Relaxed structures from a DFT study of Al(Me-amd) adsorbed on Co(0001)

They can include metastable forms and reference structures, such as a clean host or a free molecule. Learned potentials proposed many of the starting structures, and made any amorphous part.

A slab (AlC4Co64H9N2, net moment 102.6 μB), relaxed in rev-vdW-DF2 with the first 32 atoms held:
80
Lattice="9.913 0 0 -4.9565 8.5849 0 0 0 25" pbc="T T F"
Co 0 1.431 6
Co 2.478 1.431 6
Co 4.957 1.431 6
Co 7.435 1.431 6
Co -1.239 3.577 6
Co 1.239 3.577 6
Co 3.717 3.577 6
Co 6.196 3.577 6
Co -2.478 5.723 6
Co 0 5.723 6
Co 2.478 5.723 6
Co 4.957 5.723 6
Co -3.717 7.87 6
Co -1.239 7.87 6
Co 1.239 7.87 6
Co 3.717 7.87 6
Co 1.239 0.715 8.001
Co 3.717 0.715 8.001
Co 6.196 0.715 8.001
Co 8.674 0.715 8.001
Co 0 2.862 8.001
Co 2.478 2.862 8.001
Co 4.957 2.862 8.001
Co 7.435 2.862 8.001
Co -1.239 5.008 8.001
Co 1.239 5.008 8.001
Co 3.717 5.008 8.001
Co 6.196 5.008 8.001
Co -2.478 7.154 8.001
Co 0 7.154 8.001
Co 2.478 7.154 8.001
Co 4.957 7.154 8.001
Co 0 1.434 10.01
Co 4.957 1.427 10.026
Co 7.431 1.434 10.037
Co -1.243 3.587 10.027
Co 1.256 3.563 10.04
Co 6.21 3.591 10.006
Co 0.006 5.711 10.022
Co 2.489 5.721 10.044
Co 4.954 5.71 10.038
Co -3.708 7.87 10.046
Co 1.251 7.876 10.032
Co 3.723 7.872 10.029
Co 2.482 1.419 10.068
Co 3.699 3.562 10.061
Co -2.477 5.745 10.052
Co -1.242 7.862 10.051
Co -0.04 2.879 11.941
Co 5.026 2.898 11.936
Co 0.06 7.11 11.948
Co 1.157 0.719 12.01
Co 3.794 0.65 12.027
Co 6.212 0.715 11.998
Co 8.663 0.713 11.961
Co 7.44 2.871 11.974
Co -1.236 5.025 11.972
Co 1.254 5.001 11.963
Co 3.72 4.979 12.013
Co 6.214 5.033 11.976
Co 2.494 7.147 11.979
Co 4.941 7.127 11.959
Co 2.422 2.824 12.072
Co -2.478 7.218 12.094
N -2.083 8.472 13.614
C 1.747 0.756 13.925
Al 4.093 2.318 13.927
N 2.205 2.118 14.127
H 0.332 3.064 14.52
H -0.517 7.333 14.461
H -4.424 7.755 14.711
C -1.451 7.819 14.781
C 0.765 0.218 14.948
H -0.178 0.779 14.932
C 1.355 2.999 14.938
H 1.781 4.013 14.925
H -2.11 7.055 15.225
H -1.201 8.568 15.562
H 1.181 0.266 15.973
H 1.288 2.646 15.981

A slab (AlC4Co64H9N2, net moment 103.3 μB), relaxed in rev-vdW-DF2 with the first 32 atoms held:
80
Lattice="9.913 0 0 -4.9565 8.5849 0 0 0 25" pbc="T T F"
Co 0 1.431 6
Co 2.478 1.431 6
Co 4.957 1.431 6
Co 7.435 1.431 6
Co -1.239 3.577 6
Co 1.239 3.577 6
Co 3.717 3.577 6
Co 6.196 3.577 6
Co -2.478 5.723 6
Co 0 5.723 6
Co 2.478 5.723 6
Co 4.957 5.723 6
Co -3.717 7.87 6
Co -1.239 7.87 6
Co 1.239 7.87 6
Co 3.717 7.87 6
Co 1.239 0.715 8.001
Co 3.717 0.715 8.001
Co 6.196 0.715 8.001
Co 8.674 0.715 8.001
Co 0 2.862 8.001
Co 2.478 2.862 8.001
Co 4.957 2.862 8.001
Co 7.435 2.862 8.001
Co -1.239 5.008 8.001
Co 1.239 5.008 8.001
Co 3.717 5.008 8.001
Co 6.196 5.008 8.001
Co -2.478 7.154 8.001
Co 0 7.154 8.001
Co 2.478 7.154 8.001
Co 4.957 7.154 8.001
Co 0.007 1.426 10.045
Co 2.481 1.429 10.035
Co 4.964 1.428 10.031
Co 7.446 1.43 10.033
Co -1.234 3.574 10.045
Co 1.246 3.574 10.044
Co 3.726 3.575 10.043
Co 6.202 3.574 10.046
Co -2.475 5.72 10.045
Co 0.006 5.714 10.034
Co 2.488 5.72 10.043
Co 4.963 5.719 10.043
Co -3.712 7.863 10.044
Co -1.237 7.864 10.028
Co 1.247 7.866 10.031
Co 3.725 7.865 10.045
Co 1.247 0.713 11.987
Co 3.707 0.711 11.971
Co 6.222 0.728 11.986
Co 8.673 0.713 11.992
Co 4.96 2.841 11.999
Co 0.005 2.86 11.99
Co 2.484 2.856 11.985
Co 7.436 2.856 11.993
Co -1.235 5.009 11.988
Co 1.242 5.01 11.985
Co 3.719 5.005 11.986
Co 6.198 5.004 11.985
Co -0.007 7.14 11.969
Co -2.465 7.158 11.999
Co 2.465 7.162 11.997
Co 4.958 7.152 11.985
Al 5.082 0.066 13.96
H 3.203 2.59 15.09
H 1.365 5.749 15.082
N 4.17 0.803 15.494
N 0.312 7.487 15.487
H 2.178 1.411 15.933
C 3.205 1.811 15.867
H -0.174 5.46 15.919
C 0.692 6.143 15.857
C -0.551 8.254 16.166
H 3.461 2.291 16.828
H 1.23 6.118 16.82
H -2.068 7.194 17.215
C -1.214 7.854 17.444
H 3.363 0.141 17.989
H -0.523 7.291 18.084

A slab (AlC4Co64H9N2, net moment 102.7 μB), relaxed in rev-vdW-DF2 with the first 32 atoms held:
80
Lattice="9.913 0 0 -4.9565 8.5849 0 0 0 25" pbc="T T F"
Co 0 1.431 6
Co 2.478 1.431 6
Co 4.957 1.431 6
Co 7.435 1.431 6
Co -1.239 3.577 6
Co 1.239 3.577 6
Co 3.717 3.577 6
Co 6.196 3.577 6
Co -2.478 5.723 6
Co 0 5.723 6
Co 2.478 5.723 6
Co 4.957 5.723 6
Co -3.717 7.87 6
Co -1.239 7.87 6
Co 1.239 7.87 6
Co 3.717 7.87 6
Co 1.239 0.715 8.001
Co 3.717 0.715 8.001
Co 6.196 0.715 8.001
Co 8.674 0.715 8.001
Co 0 2.862 8.001
Co 2.478 2.862 8.001
Co 4.957 2.862 8.001
Co 7.435 2.862 8.001
Co -1.239 5.008 8.001
Co 1.239 5.008 8.001
Co 3.717 5.008 8.001
Co 6.196 5.008 8.001
Co -2.478 7.154 8.001
Co 0 7.154 8.001
Co 2.478 7.154 8.001
Co 4.957 7.154 8.001
Co -0.001 1.423 10.029
Co 2.48 1.427 10.019
Co 4.967 1.43 10.03
Co 7.444 1.429 10.04
Co -1.239 3.586 10.044
Co 1.243 3.571 10.019
Co 3.728 3.577 10.035
Co 6.207 3.568 10.017
Co 2.488 5.724 10.032
Co 4.96 5.728 10.017
Co -3.703 7.854 10.047
Co 1.234 7.859 10.044
Co 3.726 7.869 10.042
Co -2.47 5.722 10.081
Co -0.004 5.733 10.056
Co -1.228 7.851 10.055
Co 3.735 0.75 11.94
Co 0.011 2.838 11.949
Co 1.281 5 11.943
Co 1.226 0.731 11.95
Co 6.199 0.709 11.975
Co 8.671 0.71 11.986
Co 2.488 2.863 11.959
Co 4.961 2.859 11.983
Co 7.426 2.862 11.982
Co -1.173 4.984 12.045
Co 3.72 5.007 11.985
Co 6.127 4.965 11.963
Co 4.955 7.141 11.984
Co -2.462 7.221 12.046
Co 2.478 7.155 11.978
Co 0 7.149 12.132
N -0.916 5.309 14.035
Al -2.858 5.514 14.003
N -2.041 7.284 14.038
C -0.682 6.75 14.052
H 3.231 0.784 14.405
H 1.034 4.514 14.418
H 1.573 0.182 14.644
H -0.334 3.399 14.652
C -0.01 4.443 14.784
C -2.321 8.512 14.778
H 1.257 6.835 14.997
H 0.381 8.373 14.998
C 0.263 7.287 15.105
H -0.019 4.687 15.861
H -2.116 8.387 15.856
H -0.12 7.069 16.122

A slab (AlC4Co64H9N2, net moment 103.3 μB), relaxed in rev-vdW-DF2 with the first 32 atoms held:
80
Lattice="9.913 0 0 -4.9565 8.5849 0 0 0 25" pbc="T T F"
Co 0 1.431 6
Co 2.478 1.431 6
Co 4.957 1.431 6
Co 7.435 1.431 6
Co -1.239 3.577 6
Co 1.239 3.577 6
Co 3.717 3.577 6
Co 6.196 3.577 6
Co -2.478 5.723 6
Co 0 5.723 6
Co 2.478 5.723 6
Co 4.957 5.723 6
Co -3.717 7.87 6
Co -1.239 7.87 6
Co 1.239 7.87 6
Co 3.717 7.87 6
Co 1.239 0.715 8.001
Co 3.717 0.715 8.001
Co 6.196 0.715 8.001
Co 8.674 0.715 8.001
Co 0 2.862 8.001
Co 2.478 2.862 8.001
Co 4.957 2.862 8.001
Co 7.435 2.862 8.001
Co -1.239 5.008 8.001
Co 1.239 5.008 8.001
Co 3.717 5.008 8.001
Co 6.196 5.008 8.001
Co -2.478 7.154 8.001
Co 0 7.154 8.001
Co 2.478 7.154 8.001
Co 4.957 7.154 8.001
Co 0.007 1.426 10.045
Co 2.481 1.43 10.035
Co 4.964 1.429 10.031
Co 7.447 1.43 10.032
Co -1.234 3.575 10.045
Co 1.246 3.574 10.044
Co 3.726 3.575 10.043
Co 6.202 3.574 10.046
Co -2.474 5.72 10.045
Co 0.007 5.715 10.036
Co 2.488 5.721 10.043
Co 4.963 5.719 10.043
Co -3.711 7.863 10.044
Co -1.237 7.864 10.029
Co 1.247 7.866 10.031
Co 3.725 7.865 10.045
Co 1.247 0.713 11.987
Co 3.707 0.711 11.971
Co 6.224 0.729 11.981
Co 8.674 0.713 11.991
Co 4.96 2.841 11.999
Co 0.006 2.861 11.99
Co 2.485 2.856 11.985
Co 7.436 2.856 11.992
Co -1.234 5.01 11.988
Co 1.242 5.011 11.985
Co 3.719 5.005 11.986
Co 6.198 5.004 11.985
Co -0.006 7.143 11.973
Co -2.464 7.158 11.999
Co 2.466 7.162 11.997
Co 4.958 7.152 11.985
Al 5.085 0.086 13.96
H 3.251 2.643 15.095
H 1.385 5.79 15.096
N 4.225 0.861 15.503
N 0.349 7.536 15.505
C 3.292 1.89 15.896
C 0.757 6.207 15.896
H 2.268 1.501 16.036
H -0.101 5.524 16.031
C -0.471 8.333 16.201
H 3.605 2.4 16.825
H 1.352 6.214 16.826
H -2.068 7.546 17.366
C -1.076 8 17.526
H 3.738 0.319 18.131
H -0.459 7.28 18.076

A slab (AlC4Co64H9N2, net moment 102.8 μB), relaxed in rev-vdW-DF2 with the first 32 atoms held:
80
Lattice="9.913 0 0 -4.9565 8.5849 0 0 0 25" pbc="T T F"
Co 0 1.431 6
Co 2.478 1.431 6
Co 4.957 1.431 6
Co 7.435 1.431 6
Co -1.239 3.577 6
Co 1.239 3.577 6
Co 3.717 3.577 6
Co 6.196 3.577 6
Co -2.478 5.723 6
Co 0 5.723 6
Co 2.478 5.723 6
Co 4.957 5.723 6
Co -3.717 7.87 6
Co -1.239 7.87 6
Co 1.239 7.87 6
Co 3.717 7.87 6
Co 1.239 0.715 8.001
Co 3.717 0.715 8.001
Co 6.196 0.715 8.001
Co 8.674 0.715 8.001
Co 0 2.862 8.001
Co 2.478 2.862 8.001
Co 4.957 2.862 8.001
Co 7.435 2.862 8.001
Co -1.239 5.008 8.001
Co 1.239 5.008 8.001
Co 3.717 5.008 8.001
Co 6.196 5.008 8.001
Co -2.478 7.154 8.001
Co 0 7.154 8.001
Co 2.478 7.154 8.001
Co 4.957 7.154 8.001
Co 0.012 1.424 10.048
Co 2.479 1.42 10.042
Co 4.957 1.443 10.047
Co 7.439 1.432 10.032
Co -1.228 3.563 10.027
Co 1.245 3.571 10.032
Co 3.72 3.584 10.035
Co -2.49 5.693 10.016
Co 0.008 5.728 10.021
Co 2.496 5.718 10.031
Co -3.745 7.863 10.045
Co -1.212 7.89 9.984
Co 1.241 7.88 10.022
Co 3.732 7.865 10.034
Co 6.202 3.602 10.077
Co 4.977 5.71 10.107
Co -2.379 7.149 11.843
Co -1.206 4.994 11.945
Co 2.417 7.184 11.926
Co 1.238 0.694 12.043
Co 3.71 0.706 12.001
Co 6.194 0.736 11.977
Co 8.674 0.73 11.978
Co 0.015 2.849 11.977
Co 2.478 2.852 11.965
Co 4.966 2.866 11.971
Co 7.46 2.855 11.979
Co 1.228 4.997 11.955
Co 3.672 5.024 12.032
Co -0.004 7.156 11.967
Co 4.859 7.153 12.1
Co 6.271 4.998 12.271
N 4.26 5.956 13.654
Al -3.437 7.576 13.868
C 5.273 5.04 14.084
N 6.507 5.656 14.274
H 2.629 7.134 14.304
H 3.902 3.483 14.659
C 3.323 6.381 14.712
H -2.235 3.938 14.77
H 5.608 3.075 14.935
H -1.413 5.508 14.9
C 4.873 3.889 14.977
C -2.368 4.988 15.07
H 2.729 5.536 15.095
H 3.877 6.85 15.551
H 4.793 4.228 16.027
H -2.62 5.032 16.143
